Relaxed structures from a DFT study of interstitial Cu in HfO2 (P21/c)

They can include metastable forms and reference structures, such as a clean host or a free molecule. Learned potentials proposed many of the starting structures, and made any amorphous part.

A periodic cell (CuHf48O96, net moment 1 μB), relaxed in HSE06:
145
Lattice="-4.2489 10.3633 -5.2169 4.2489 10.3633 5.2169 11.0918 -5.1816 -5.2374" pbc="T T T"
Hf 7.727 5.384 -8.937
O 6.16 6.514 -7.941
O 6.654 3.836 -7.738
O 6.639 9.029 -7.72
O 8.495 11.251 -7.075
O 8.471 0.858 -7.048
O 3.367 6.042 -7.033
O 8.424 5.989 -6.977
Hf 5.075 4.944 -6.762
Hf 5.067 10.153 -6.754
Hf 7.296 2.361 -6.324
Hf 2.19 7.552 -6.317
Hf 7.161 7.574 -6.249
O 9.022 -1.724 -6.034
O 9.031 3.415 -6.04
O 3.907 3.452 -6.032
O 3.905 8.631 -6.03
O -1.207 8.652 -6.016
O 8.828 8.818 -5.898
O 10.852 1.247 -5.351
O 10.813 6.418 -5.369
O 0.645 11.626 -5.356
O 10.866 11.606 -5.361
O 10.853 -3.931 -5.339
O 5.736 1.258 -5.343
O 0.621 6.433 -5.342
O 5.686 6.418 -5.319
O 5.747 11.61 -5.344
O 6.225 3.921 -5.131
O 1.106 9.104 -5.116
O 6.166 9.095 -5.09
O 8.043 1.715 -4.427
O 2.908 6.906 -4.412
O 8.023 6.905 -4.423
O -2.17 12.078 -4.401
O 2.948 12.092 -4.436
O 8.056 12.064 -4.439
Hf -0.415 13.188 -4.17
Hf 4.663 13.174 -4.151
Hf 9.769 13.155 -4.162
Hf 9.765 -2.374 -4.146
Hf 4.651 2.805 -4.146
Hf 9.765 2.79 -4.139
Hf -0.457 7.974 -4.146
Hf 4.617 7.978 -4.11
Hf 9.742 8.008 -4.109
Hf 6.868 0.211 -3.708
Hf 11.993 0.227 -3.723
Hf 1.749 5.382 -3.701
Hf 6.873 5.383 -3.699
Hf 11.987 5.399 -3.719
Hf 1.787 10.579 -3.724
Hf 6.866 10.58 -3.695
Hf 11.981 10.574 -3.726
Hf 6.874 15.755 -3.709
O 3.525 14.707 -3.454
O 8.585 -0.875 -3.425
O 3.482 4.317 -3.43
O 8.598 4.311 -3.437
O -1.643 9.476 -3.398
O 3.481 9.492 -3.41
O 8.561 9.475 -3.369
O 8.593 14.661 -3.43
O 0.254 11.625 -2.758
O 5.307 1.336 -2.739
O 10.408 1.333 -2.734
O 0.185 6.495 -2.728
O 5.306 6.513 -2.722
O 10.415 6.519 -2.74
O 5.307 11.7 -2.732
O 10.415 11.689 -2.744
O 5.32 16.884 -2.735
O 0.838 14.266 -2.569
O 5.788 -1.332 -2.504
O 0.667 3.841 -2.5
O 5.793 3.844 -2.53
O 10.906 3.844 -2.519
O 0.682 8.99 -2.506
O 5.781 9.031 -2.492
O 10.89 9.028 -2.512
O 5.799 14.208 -2.505
Cu -1.455 12.693 -1.872
O 2.499 0.869 -1.804
O 7.61 0.862 -1.82
O 2.502 6.039 -1.81
O 7.617 6.045 -1.815
O 12.726 6.055 -1.833
O 2.515 11.242 -1.818
O 7.612 11.244 -1.815
O 2.531 16.444 -1.832
Hf -0.867 15.309 -1.591
Hf 4.22 -0.214 -1.53
Hf -0.898 4.961 -1.527
Hf 4.229 4.967 -1.539
Hf 9.342 4.964 -1.539
Hf -0.867 10.046 -1.515
Hf 4.216 10.155 -1.519
Hf 9.327 10.151 -1.524
Hf 4.219 15.331 -1.543
Hf 1.331 2.377 -1.08
Hf 6.448 2.384 -1.112
Hf 11.565 2.362 -1.11
Hf 1.343 7.537 -1.091
Hf 6.445 7.563 -1.092
Hf 11.555 7.555 -1.099
Hf 6.432 12.74 -1.091
Hf 1.315 12.758 -1.117
Hf 1.331 17.913 -1.096
O 8.181 3.447 -0.837
O 3.052 3.455 -0.831
O 13.276 3.461 -0.825
O 3.05 8.639 -0.815
O 8.161 8.651 -0.804
O 3.041 13.839 -0.811
O 4.872 6.45 -0.122
O 9.992 6.437 -0.129
O 4.869 11.623 -0.114
O 0.241 3.918 0.118
O 5.394 3.948 0.051
O 10.479 3.924 0.094
O 0.241 9.095 0.107
O 5.355 9.113 0.114
O 10.473 9.107 0.099
O 0.206 14.269 0.106
O 5.35 14.283 0.107
O 0.244 19.469 0.114
O 2.052 6.942 0.8
O 7.197 6.927 0.783
O 12.302 6.895 0.785
O 2.049 12.088 0.781
O 7.18 12.085 0.798
O 2.076 17.252 0.794
Hf 3.789 7.991 1.082
Hf 8.906 7.992 1.078
Hf 3.775 13.165 1.075
Hf 6.027 5.407 1.493
Hf 6.007 10.581 1.524
O 2.671 4.427 1.699
O 2.616 9.507 1.798
O 7.729 9.499 1.802
O 2.599 14.662 1.805
O 4.458 6.53 2.488
O 4.436 11.7 2.497
O 4.919 9.035 2.722
Hf 3.356 10.15 3.691

A periodic cell (CuHf48O96, charge +2, net moment 1 μB), relaxed in HSE06:
145
Lattice="-4.2489 10.3633 -5.2169 4.2489 10.3633 5.2169 11.0918 -5.1816 -5.2374" pbc="T T T"
Hf 7.498 5.409 -8.776
O 6.068 6.561 -7.883
O 6.614 3.865 -7.69
O 6.652 9.038 -7.725
O 8.477 0.875 -7.048
O 3.331 6.004 -7.009
O 8.433 6.059 -7.03
O 8.48 11.234 -7.045
Hf 5.029 4.955 -6.688
Hf 5.083 10.158 -6.748
Hf 7.309 2.381 -6.319
Hf 2.222 7.535 -6.312
Hf 7.281 7.59 -6.27
O 9.034 3.477 -6.084
O 9.026 -1.716 -6.043
O 3.887 3.437 -6.009
O 3.93 8.621 -6.046
O 9.014 8.643 -6.031
O -1.196 8.716 -6.028
O 5.75 1.262 -5.357
O 10.853 1.256 -5.352
O 10.846 6.442 -5.366
O 0.628 11.596 -5.367
O 10.855 11.624 -5.354
O 10.826 -3.912 -5.298
O 0.614 6.448 -5.332
O 5.724 6.429 -5.306
O 5.732 11.619 -5.339
O 1.131 9.094 -5.163
Cu -1.692 10.363 -5.22
O 6.207 3.919 -5.104
O 6.212 9.109 -5.103
O 8.07 1.744 -4.452
O 2.93 6.897 -4.418
O 8.038 6.914 -4.409
O -2.188 12.011 -4.412
O 2.928 12.093 -4.42
O 8.033 12.088 -4.428
Hf 9.787 2.824 -4.164
Hf 9.733 13.154 -4.152
Hf 9.734 -2.353 -4.15
Hf 4.648 2.8 -4.142
Hf -0.41 7.923 -4.133
Hf 4.651 7.98 -4.126
Hf 9.765 7.994 -4.147
Hf -0.434 13.198 -4.13
Hf 4.66 13.168 -4.135
Hf 6.928 0.226 -3.774
Hf 11.978 0.219 -3.705
Hf 1.773 5.382 -3.696
Hf 6.872 5.394 -3.695
Hf 11.995 5.399 -3.717
Hf 1.77 10.577 -3.712
Hf 6.865 10.577 -3.693
Hf 11.987 10.578 -3.72
Hf 6.873 15.75 -3.714
O 8.625 -0.822 -3.453
O -1.683 9.537 -3.497
O 3.48 4.306 -3.413
O 8.598 4.313 -3.439
O 3.467 9.487 -3.421
O 8.593 9.508 -3.433
O 3.476 14.674 -3.417
O 8.608 14.693 -3.419
O 5.342 1.317 -2.771
O 10.417 1.349 -2.738
O 0.199 6.507 -2.723
O 5.298 6.509 -2.712
O 10.43 6.519 -2.746
O 0.178 11.698 -2.749
O 5.292 11.692 -2.719
O 10.427 11.713 -2.746
O 5.305 16.87 -2.737
O 5.888 -1.38 -2.578
O 5.778 3.832 -2.498
O 0.666 3.856 -2.501
O 10.913 3.853 -2.525
O 0.627 9.023 -2.534
O 5.776 9.026 -2.499
O 10.908 9.036 -2.533
O 0.673 14.214 -2.508
O 5.789 14.196 -2.506
O 7.597 0.852 -1.826
O 2.496 6.041 -1.804
O 7.612 6.037 -1.811
O 12.739 6.058 -1.824
O 2.483 11.222 -1.817
O 7.607 11.232 -1.806
O 2.518 16.447 -1.814
Hf 4.459 -0.227 -1.686
O 2.548 0.826 -1.727
Hf 9.34 4.968 -1.551
Hf -0.909 4.981 -1.528
Hf 4.218 4.966 -1.525
Hf 4.21 10.146 -1.527
Hf -0.896 10.183 -1.529
Hf 9.333 10.151 -1.549
Hf -0.904 15.32 -1.524
Hf 4.227 15.326 -1.54
Hf 1.275 2.44 -1.091
Hf 6.473 2.391 -1.093
Hf 11.545 2.376 -1.109
Hf 1.33 7.557 -1.085
Hf 6.44 7.551 -1.097
Hf 11.555 7.564 -1.118
Hf 1.332 12.745 -1.092
Hf 6.418 12.721 -1.081
Hf 1.298 17.892 -1.094
O 3.028 3.443 -0.798
O 8.172 3.457 -0.816
O 13.277 3.452 -0.825
O 3.044 8.637 -0.805
O 8.167 8.631 -0.836
O 3.048 13.824 -0.81
O 4.873 6.433 -0.108
O 9.993 6.436 -0.141
O 4.865 11.605 -0.099
O 0.25 3.915 0.108
O 5.35 3.921 0.109
O 10.473 3.926 0.095
O 0.248 9.121 0.092
O 5.359 9.103 0.121
O 10.482 9.115 0.061
O 0.24 14.294 0.1
O 5.352 14.288 0.107
O 0.236 19.494 0.143
O 2.065 6.902 0.803
O 7.191 6.902 0.786
O 12.275 6.924 0.801
O 2.069 12.09 0.798
O 7.172 12.068 0.839
O 2.086 17.283 0.791
Hf 8.925 7.954 1.026
Hf 3.782 7.982 1.085
Hf 3.784 13.169 1.078
Hf 6.018 5.406 1.516
Hf 6.01 10.543 1.522
O 2.596 4.279 1.807
O 2.631 9.505 1.81
O 7.772 9.486 1.786
O 2.617 14.685 1.797
O 4.44 6.513 2.501
O 4.487 11.704 2.526
O 4.935 9.029 2.742
Hf 3.343 10.15 3.705

A periodic cell (CuHf48O96, charge +3), relaxed in HSE06:
145
Lattice="-4.2489 10.3633 -5.2169 4.2489 10.3633 5.2169 11.0918 -5.1816 -5.2374" pbc="T T T"
Hf 7.74 5.388 -8.964
O 6.19 6.51 -7.977
O 6.656 9.023 -7.758
O 6.666 3.849 -7.745
O 8.491 6.033 -7.063
O 8.455 0.854 -7.027
O 3.361 6.072 -6.958
O 8.477 11.227 -7.032
Hf 5.094 4.967 -6.775
Hf 5.099 10.185 -6.789
Hf 7.38 7.561 -6.387
Hf 7.294 2.378 -6.325
Hf 2.183 7.609 -6.319
O 9.073 8.616 -6.064
O 9.007 -1.761 -6.042
O 9.038 3.436 -6.031
O 3.914 3.477 -6.019
O -1.182 8.624 -6.02
O 3.949 8.653 -6.005
O 10.854 -3.937 -5.368
O 5.78 6.464 -5.389
O 10.863 11.622 -5.353
O 10.735 1.2 -5.277
O 5.724 1.266 -5.343
O 0.703 6.43 -5.297
O 10.853 6.414 -5.344
O 0.614 11.628 -5.325
O 5.745 11.631 -5.328
O 6.335 9.163 -5.192
O 6.217 3.949 -5.125
O 1.119 9.108 -5.087
O 7.997 1.747 -4.404
O 8.032 6.927 -4.437
O 2.961 12.009 -4.427
O -2.176 12.095 -4.425
O 8.063 12.124 -4.426
Hf 4.941 7.999 -4.3
Hf 9.755 -2.393 -4.156
O 2.983 6.98 -4.244
Hf 9.786 13.185 -4.156
Hf 4.655 2.807 -4.144
Hf 9.69 2.802 -4.082
Hf -0.479 7.976 -4.126
Hf 9.776 7.985 -4.143
Hf -0.473 13.192 -4.137
Hf 4.66 13.166 -4.148
Hf 6.86 0.209 -3.712
Hf 11.971 0.178 -3.679
Hf 1.686 5.299 -3.705
Hf 6.898 5.395 -3.711
Hf 11.976 5.396 -3.694
Hf 1.693 10.614 -3.705
Hf 6.933 10.621 -3.712
Hf 11.972 10.574 -3.715
Hf 6.866 15.762 -3.682
O 8.593 -0.864 -3.437
O 3.458 4.341 -3.404
O 8.579 4.33 -3.406
O 3.445 9.337 -3.386
O -1.618 9.499 -3.424
O 8.615 9.509 -3.441
O 3.482 14.67 -3.422
O 8.591 14.686 -3.412
O 5.314 6.545 -2.762
O 5.303 1.335 -2.721
O 10.414 1.34 -2.71
O 0.171 6.492 -2.665
O 10.404 6.514 -2.723
O 0.193 11.698 -2.724
O 5.294 11.68 -2.724
O 10.417 11.704 -2.742
O 5.305 16.893 -2.705
Cu 2.989 7.772 -2.615
O 5.808 9.053 -2.566
O 5.788 -1.335 -2.491
O 5.785 3.847 -2.507
O 0.684 3.864 -2.507
O 10.88 3.853 -2.491
O 0.664 9 -2.469
O 10.902 9.022 -2.509
O 0.675 14.21 -2.51
O 5.785 14.204 -2.499
O 2.496 0.875 -1.809
O 7.618 0.862 -1.824
O 7.597 6.046 -1.807
O 12.728 6.04 -1.839
O 2.533 6.207 -1.844
O 2.52 11.204 -1.827
O 7.62 11.246 -1.821
O 2.505 16.41 -1.816
Hf 4.204 -0.207 -1.53
Hf -0.954 4.924 -1.519
Hf 4.285 4.931 -1.526
Hf 9.33 4.975 -1.504
Hf -0.919 10.149 -1.52
Hf 4.292 10.246 -1.526
Hf 9.347 10.153 -1.536
Hf -0.881 15.336 -1.519
Hf 4.218 15.327 -1.537
Hf 1.318 2.378 -1.083
Hf 6.452 2.353 -1.094
Hf 11.564 2.392 -1.095
Hf 11.533 7.542 -1.095
Hf 6.458 7.569 -1.105
Hf 1.323 12.738 -1.086
Hf 6.471 12.757 -1.088
Hf 1.336 17.921 -1.091
O 2.996 8.564 -0.987
Hf 1.038 7.546 -0.931
O 8.154 3.45 -0.806
O 3.018 3.536 -0.804
O 13.287 3.468 -0.837
O 8.146 8.659 -0.814
O 3.046 13.809 -0.818
O 4.859 6.437 -0.144
O 9.967 6.44 -0.105
O 4.889 11.633 -0.117
O 0.233 3.914 0.097
O 5.365 3.917 0.094
O 10.465 3.937 0.117
O 5.276 9.114 0.066
O 10.456 9.104 0.102
O 0.255 14.279 0.112
O 5.339 14.275 0.103
O 0.26 19.468 0.091
O 0.199 9.081 0.158
O 2.03 6.892 0.774
O 7.16 6.92 0.789
O 12.281 6.895 0.802
O 2.064 12.068 0.788
O 7.181 12.099 0.804
O 2.081 17.249 0.8
Hf 3.795 7.935 1.088
Hf 8.891 7.986 1.077
Hf 3.756 13.15 1.074
Hf 6.023 5.388 1.516
Hf 6.009 10.58 1.523
O 2.617 9.473 1.727
O 2.61 4.319 1.81
O 7.722 9.498 1.802
O 2.607 14.662 1.807
O 4.439 6.517 2.477
O 4.442 11.704 2.485
O 4.922 9.015 2.691
Hf 3.361 10.146 3.668

A periodic cell (CuHf48O96, charge -1), relaxed in HSE06:
145
Lattice="-4.2489 10.3633 -5.2169 4.2489 10.3633 5.2169 11.0918 -5.1816 -5.2374" pbc="T T T"
Hf 7.73 5.411 -8.938
O 6.188 6.532 -7.958
O 6.651 3.842 -7.725
O 6.616 9.049 -7.715
O 8.49 6.071 -7.05
O 8.445 11.227 -7.069
O 8.482 0.887 -7.032
O 3.379 6.074 -7.047
Hf 5.093 4.985 -6.769
Hf 5.051 10.113 -6.71
Hf 7.289 2.378 -6.318
Hf 2.193 7.555 -6.298
Hf 7.29 7.558 -6.334
O 9.109 -1.899 -6.205
O 3.916 3.47 -6.04
O 9.006 3.476 -6.021
O -1.222 8.63 -6.01
O 9.001 8.654 -6.033
O 3.862 8.681 -5.916
O 10.874 -3.948 -5.357
O 0.63 6.437 -5.354
O 10.842 6.468 -5.357
O 5.721 1.249 -5.328
O 5.729 6.445 -5.341
O 0.641 11.601 -5.321
O 5.731 11.612 -5.333
O 10.838 11.613 -5.347
O 6.221 3.931 -5.12
O 1.091 9.095 -5.085
O 6.204 9.1 -5.105
Cu 9.176 0.212 -4.428
O 7.991 1.755 -4.361
O 2.936 6.888 -4.419
O 8.042 6.904 -4.437
O -2.137 12.028 -4.445
O 2.945 12.084 -4.41
O 8.044 12.077 -4.434
Hf 9.778 -2.293 -4.242
Hf 9.805 2.877 -4.16
Hf 9.763 7.992 -4.156
Hf 9.766 13.161 -4.151
Hf 4.648 2.816 -4.147
Hf -0.468 7.98 -4.121
Hf 4.643 7.987 -4.108
Hf -0.479 13.167 -4.141
Hf 4.663 13.175 -4.145
Hf 11.906 0.191 -3.776
Hf 1.755 5.382 -3.71
Hf 6.873 5.404 -3.709
Hf 12.002 5.411 -3.721
Hf 1.758 10.581 -3.688
Hf 6.873 10.578 -3.703
Hf 11.998 10.568 -3.701
Hf 6.891 15.779 -3.726
Hf 6.731 0.174 -3.619
O 3.497 4.32 -3.434
O 8.6 4.337 -3.432
O -1.647 9.473 -3.394
O 3.466 9.485 -3.378
O 8.586 9.492 -3.42
O 3.478 14.674 -3.422
O 8.597 14.675 -3.433
O 8.312 -1.126 -3.187
O 0.227 6.52 -2.752
O 5.252 1.344 -2.701
O 10.367 1.37 -2.728
O 5.314 6.511 -2.721
O 10.419 6.521 -2.745
O 0.196 11.703 -2.721
O 5.311 11.702 -2.73
O 10.414 11.698 -2.725
O 5.316 16.878 -2.741
O 5.707 -1.339 -2.466
O 0.712 3.83 -2.55
O 5.803 3.842 -2.509
O 10.905 3.851 -2.528
O 0.672 9.046 -2.497
O 5.787 9.031 -2.497
O 10.897 9.033 -2.507
O 0.665 14.216 -2.497
O 5.793 14.211 -2.518
O 2.492 0.829 -1.827
O 7.587 0.87 -1.797
O 2.533 6.039 -1.827
O 12.693 5.975 -1.817
O 7.617 6.052 -1.817
O 2.502 11.244 -1.797
O 7.616 11.232 -1.815
O 2.508 16.419 -1.814
Hf 4.178 -0.226 -1.493
Hf 4.231 4.949 -1.531
Hf -0.861 4.973 -1.473
Hf 9.337 4.97 -1.537
Hf 9.333 10.139 -1.531
Hf -0.894 10.159 -1.527
Hf 4.231 10.166 -1.517
Hf -0.932 15.332 -1.546
Hf 4.226 15.329 -1.541
Hf 1.332 2.365 -1.123
Hf 6.435 2.38 -1.076
Hf 11.553 2.365 -1.112
Hf 11.571 7.534 -1.118
Hf 1.398 7.573 -1.133
Hf 6.433 7.553 -1.09
Hf 6.445 12.747 -1.099
Hf 1.321 12.755 -1.087
Hf 1.311 17.906 -1.081
O 3.113 3.4 -0.852
O 13.281 3.434 -0.831
O 8.161 3.464 -0.814
O 8.153 8.634 -0.818
O 3.085 8.663 -0.791
O 3.045 13.833 -0.809
O -0.1 6.592 -0.183
O 4.879 6.427 -0.116
O 9.97 6.427 -0.131
O 4.879 11.63 -0.121
O 0.482 3.845 0.03
O 5.368 3.921 0.117
O 10.477 3.925 0.09
O 5.373 9.105 0.11
O 10.454 9.096 0.11
O 0.248 9.166 0.101
O 0.231 14.293 0.112
O 5.361 14.291 0.08
O 0.236 19.457 0.121
O 12.304 6.888 0.743
O 2.104 6.892 0.795
O 7.177 6.892 0.794
O 2.064 12.105 0.81
O 7.18 12.092 0.793
O 2.062 17.258 0.801
Hf 3.781 7.976 1.091
Hf 8.882 7.969 1.072
Hf 3.786 13.19 1.09
Hf 6 5.389 1.525
Hf 6.006 10.573 1.509
O 2.59 4.285 1.8
O 2.623 9.501 1.793
O 7.723 9.49 1.785
O 2.62 14.692 1.794
O 4.44 6.506 2.501
O 4.427 11.686 2.48
O 4.921 9.018 2.725
Hf 3.356 10.142 3.697

A periodic cell (CuHf48O96, charge +2, net moment 1 μB), relaxed in HSE06:
145
Lattice="-4.2489 10.3633 -5.2169 4.2489 10.3633 5.2169 11.0918 -5.1816 -5.2374" pbc="T T T"
Hf 7.742 5.387 -8.958
O 6.191 6.509 -7.976
O 6.655 9.021 -7.756
O 6.664 3.846 -7.742
O 8.493 6.033 -7.058
O 8.46 0.854 -7.028
O 3.367 6.061 -6.994
O 8.471 11.215 -7.022
Hf 5.092 4.963 -6.775
Hf 5.097 10.185 -6.789
Hf 7.371 7.557 -6.378
Hf 7.298 2.376 -6.323
Hf 2.194 7.582 -6.309
O 9.069 8.616 -6.064
O 9.014 -1.755 -6.045
O 9.036 3.44 -6.032
O 3.914 3.471 -6.026
O -1.187 8.628 -6.021
O 3.952 8.647 -6.043
O 10.853 -3.935 -5.364
O 5.776 6.461 -5.388
O 10.86 11.622 -5.355
O 10.752 1.206 -5.282
O 5.727 1.262 -5.344
O 0.67 6.429 -5.305
O 10.855 6.417 -5.345
O 0.622 11.622 -5.329
O 5.74 11.631 -5.33
O 6.318 9.157 -5.187
O 6.216 3.945 -5.124
O 1.119 9.104 -5.089
O 8.002 1.747 -4.406
O 8.035 6.923 -4.438
O -2.177 12.088 -4.421
O 2.947 12.051 -4.426
O 8.057 12.118 -4.424
O 2.978 6.945 -4.339
Hf 4.89 8.004 -4.299
Hf 9.758 -2.389 -4.158
Hf 9.783 13.178 -4.156
Hf 4.653 2.809 -4.144
Hf 9.7 2.805 -4.091
Hf -0.472 7.976 -4.126
Hf 9.773 7.987 -4.146
Hf -0.466 13.178 -4.135
Hf 4.657 13.171 -4.145
Hf 6.86 0.209 -3.709
Hf 11.974 0.178 -3.681
Hf 1.706 5.329 -3.703
Hf 6.885 5.398 -3.709
Hf 11.978 5.4 -3.694
Hf 1.732 10.605 -3.707
Hf 6.916 10.614 -3.709
Hf 11.977 10.575 -3.716
Hf 6.869 15.762 -3.689
O 8.6 -0.852 -3.447
O 3.461 4.327 -3.41
O 8.578 4.33 -3.411
O 3.484 9.42 -3.425
O -1.619 9.494 -3.419
O 8.611 9.508 -3.442
O 3.481 14.677 -3.423
O 8.595 14.683 -3.422
O 5.302 6.545 -2.764
O 5.302 1.338 -2.725
O 10.415 1.342 -2.713
O 0.166 6.499 -2.674
O 10.406 6.517 -2.727
O 0.198 11.691 -2.724
O 5.3 11.69 -2.723
O 10.418 11.702 -2.742
O 5.306 16.889 -2.709
Cu 2.99 7.772 -2.616
O 5.813 9.046 -2.558
O 5.791 -1.335 -2.491
O 0.679 3.854 -2.509
O 5.781 3.853 -2.508
O 10.88 3.853 -2.493
O 0.676 8.999 -2.468
O 10.901 9.024 -2.51
O 0.676 14.207 -2.507
O 5.785 14.209 -2.501
O 2.498 0.867 -1.809
O 7.615 0.867 -1.82
O 12.725 6.043 -1.83
O 2.494 6.123 -1.807
O 7.598 6.051 -1.813
O 2.518 11.217 -1.822
O 7.621 11.243 -1.821
O 2.502 16.412 -1.816
Hf 4.213 -0.213 -1.527
Hf -0.937 4.93 -1.523
Hf 4.247 4.939 -1.525
Hf 9.329 4.976 -1.512
Hf -0.906 10.146 -1.523
Hf 4.273 10.215 -1.529
Hf 9.342 10.151 -1.537
Hf -0.881 15.336 -1.523
Hf 4.216 15.329 -1.535
Hf 1.322 2.374 -1.087
Hf 6.445 2.367 -1.097
Hf 11.562 2.388 -1.095
Hf 11.537 7.548 -1.096
Hf 6.451 7.569 -1.106
Hf 1.326 12.736 -1.088
Hf 6.46 12.753 -1.091
Hf 1.334 17.922 -1.094
Hf 1.089 7.541 -0.933
O 3.001 8.599 -0.893
O 3.032 3.493 -0.806
O 8.156 3.457 -0.811
O 13.285 3.462 -0.834
O 8.152 8.653 -0.816
O 3.046 13.814 -0.815
O 4.86 6.441 -0.143
O 9.971 6.44 -0.109
O 4.883 11.629 -0.118
O 0.239 3.913 0.098
O 5.357 3.922 0.097
O 10.466 3.935 0.112
O 5.309 9.116 0.073
O 10.46 9.104 0.102
O 0.252 14.283 0.112
O 5.345 14.278 0.103
O 0.257 19.468 0.094
O 0.203 9.084 0.155
O 2.027 6.898 0.811
O 7.166 6.916 0.789
O 12.284 6.9 0.798
O 2.065 12.073 0.794
O 7.182 12.094 0.8
O 2.076 17.255 0.801
Hf 3.784 7.962 1.077
Hf 8.894 7.986 1.078
Hf 3.768 13.155 1.075
Hf 6.015 5.394 1.512
Hf 6.012 10.579 1.52
O 2.613 4.314 1.805
O 2.612 9.483 1.762
O 7.726 9.496 1.801
O 2.607 14.664 1.805
O 4.436 6.516 2.476
O 4.443 11.699 2.486
O 4.922 9.019 2.694
Hf 3.359 10.146 3.674

A periodic cell (CuHf48O96, charge +1), relaxed in HSE06:
145
Lattice="-4.2489 10.3633 -5.2169 4.2489 10.3633 5.2169 11.0918 -5.1816 -5.2374" pbc="T T T"
Hf 7.593 5.389 -8.876
O 6.117 6.528 -7.934
O 6.623 3.855 -7.718
O 6.653 9.03 -7.736
O 8.481 0.877 -7.05
O 3.349 6.022 -7.032
O 8.453 6.036 -7.041
O 8.463 11.239 -7.036
Hf 5.082 10.144 -6.756
Hf 5.054 4.956 -6.728
Hf 7.299 2.372 -6.321
Hf 2.204 7.541 -6.322
Hf 7.302 7.564 -6.312
O 9.026 8.638 -6.053
O 9.022 -1.72 -6.047
O 3.895 3.447 -6.025
O 9.012 3.47 -6.033
O 3.922 8.622 -6.049
O -1.189 8.656 -6.037
O 5.739 1.253 -5.356
O 10.844 1.263 -5.356
O 10.845 6.437 -5.358
O 10.839 -3.928 -5.341
O 0.624 6.428 -5.34
O 5.735 6.43 -5.336
O 0.593 11.582 -5.349
O 5.724 11.613 -5.343
O 10.852 11.628 -5.348
O 1.155 9.073 -5.153
O 6.207 3.917 -5.114
O 6.217 9.101 -5.121
Cu -1.021 10.684 -4.624
O 8.05 1.724 -4.441
O 2.94 6.884 -4.432
O 8.043 6.905 -4.43
O 2.913 12.082 -4.433
O 8.029 12.086 -4.431
O -2.268 12.18 -4.335
Hf 9.753 -2.365 -4.16
Hf 9.765 2.81 -4.152
Hf -0.429 7.937 -4.159
Hf 9.764 7.99 -4.155
Hf 9.741 13.156 -4.155
Hf 4.647 2.794 -4.146
Hf 4.654 7.973 -4.148
Hf 4.647 13.163 -4.144
Hf -0.457 13.282 -4.102
Hf 6.894 0.212 -3.743
Hf 11.963 0.23 -3.715
Hf 1.768 5.381 -3.703
Hf 6.87 5.392 -3.71
Hf 11.987 5.397 -3.716
Hf 1.78 10.559 -3.7
Hf 6.862 10.572 -3.709
Hf 11.988 10.577 -3.718
Hf 6.873 15.751 -3.715
O 8.604 -0.855 -3.443
O 3.476 4.297 -3.414
O 8.588 4.311 -3.433
O -1.73 9.408 -3.383
O 3.476 9.481 -3.424
O 8.592 9.502 -3.445
O 3.469 14.667 -3.425
O 8.591 14.677 -3.428
O 5.317 1.314 -2.755
O 10.406 1.339 -2.739
O 0.202 6.506 -2.73
O 5.301 6.507 -2.731
O 10.418 6.515 -2.746
O 0.173 11.72 -2.741
O 5.289 11.689 -2.731
O 10.421 11.702 -2.744
O 5.302 16.864 -2.743
O 5.826 -1.374 -2.57
O 0.675 3.842 -2.5
O 5.782 3.831 -2.504
O 10.898 3.848 -2.521
O 0.639 9.032 -2.52
O 5.78 9.023 -2.511
O 10.901 9.029 -2.531
O 0.667 14.234 -2.496
O 5.782 14.196 -2.513
O 2.526 0.864 -1.794
O 7.602 0.854 -1.825
O 2.502 6.048 -1.813
O 7.606 6.04 -1.821
O 12.73 6.052 -1.832
O 2.487 11.223 -1.819
O 7.605 11.226 -1.821
O 2.512 16.431 -1.824
Hf 4.29 -0.264 -1.667
Hf 9.33 10.146 -1.554
Hf -0.897 4.968 -1.529
Hf 4.222 4.968 -1.536
Hf 9.328 4.964 -1.549
Hf -0.907 10.145 -1.496
Hf 4.218 10.143 -1.53
Hf 4.221 15.321 -1.542
Hf -0.904 15.354 -1.508
Hf 1.315 2.389 -1.096
Hf 6.451 2.371 -1.103
Hf 11.538 2.378 -1.104
Hf 1.327 7.555 -1.093
Hf 6.437 7.555 -1.105
Hf 11.555 7.559 -1.118
Hf 1.324 12.743 -1.09
Hf 6.428 12.726 -1.095
Hf 1.329 17.925 -1.09
O 8.154 3.446 -0.828
O 3.042 3.463 -0.79
O 13.26 3.458 -0.825
O 3.038 8.641 -0.814
O 8.166 8.626 -0.845
O 3.04 13.822 -0.814
O 4.869 6.438 -0.118
O 9.988 6.434 -0.142
O 4.863 11.611 -0.114
O 0.237 3.933 0.103
O 5.356 3.93 0.109
O 10.453 3.923 0.094
O 0.235 9.111 0.103
O 5.351 9.105 0.104
O 10.474 9.109 0.066
O 0.239 14.292 0.106
O 5.35 14.28 0.103
O 0.221 19.47 0.121
O 2.055 6.913 0.798
O 7.191 6.898 0.775
O 12.285 6.909 0.785
O 2.063 12.085 0.793
O 7.176 12.07 0.798
O 2.089 17.248 0.778
Hf 8.922 7.957 1.029
Hf 3.781 7.986 1.079
Hf 3.782 13.168 1.078
Hf 6.019 5.418 1.518
Hf 5.995 10.573 1.518
O 2.616 4.372 1.805
O 2.615 9.496 1.801
O 7.729 9.472 1.754
O 2.615 14.674 1.802
O 4.443 6.528 2.499
O 4.447 11.7 2.501
O 4.924 9.035 2.721
Hf 3.347 10.141 3.693
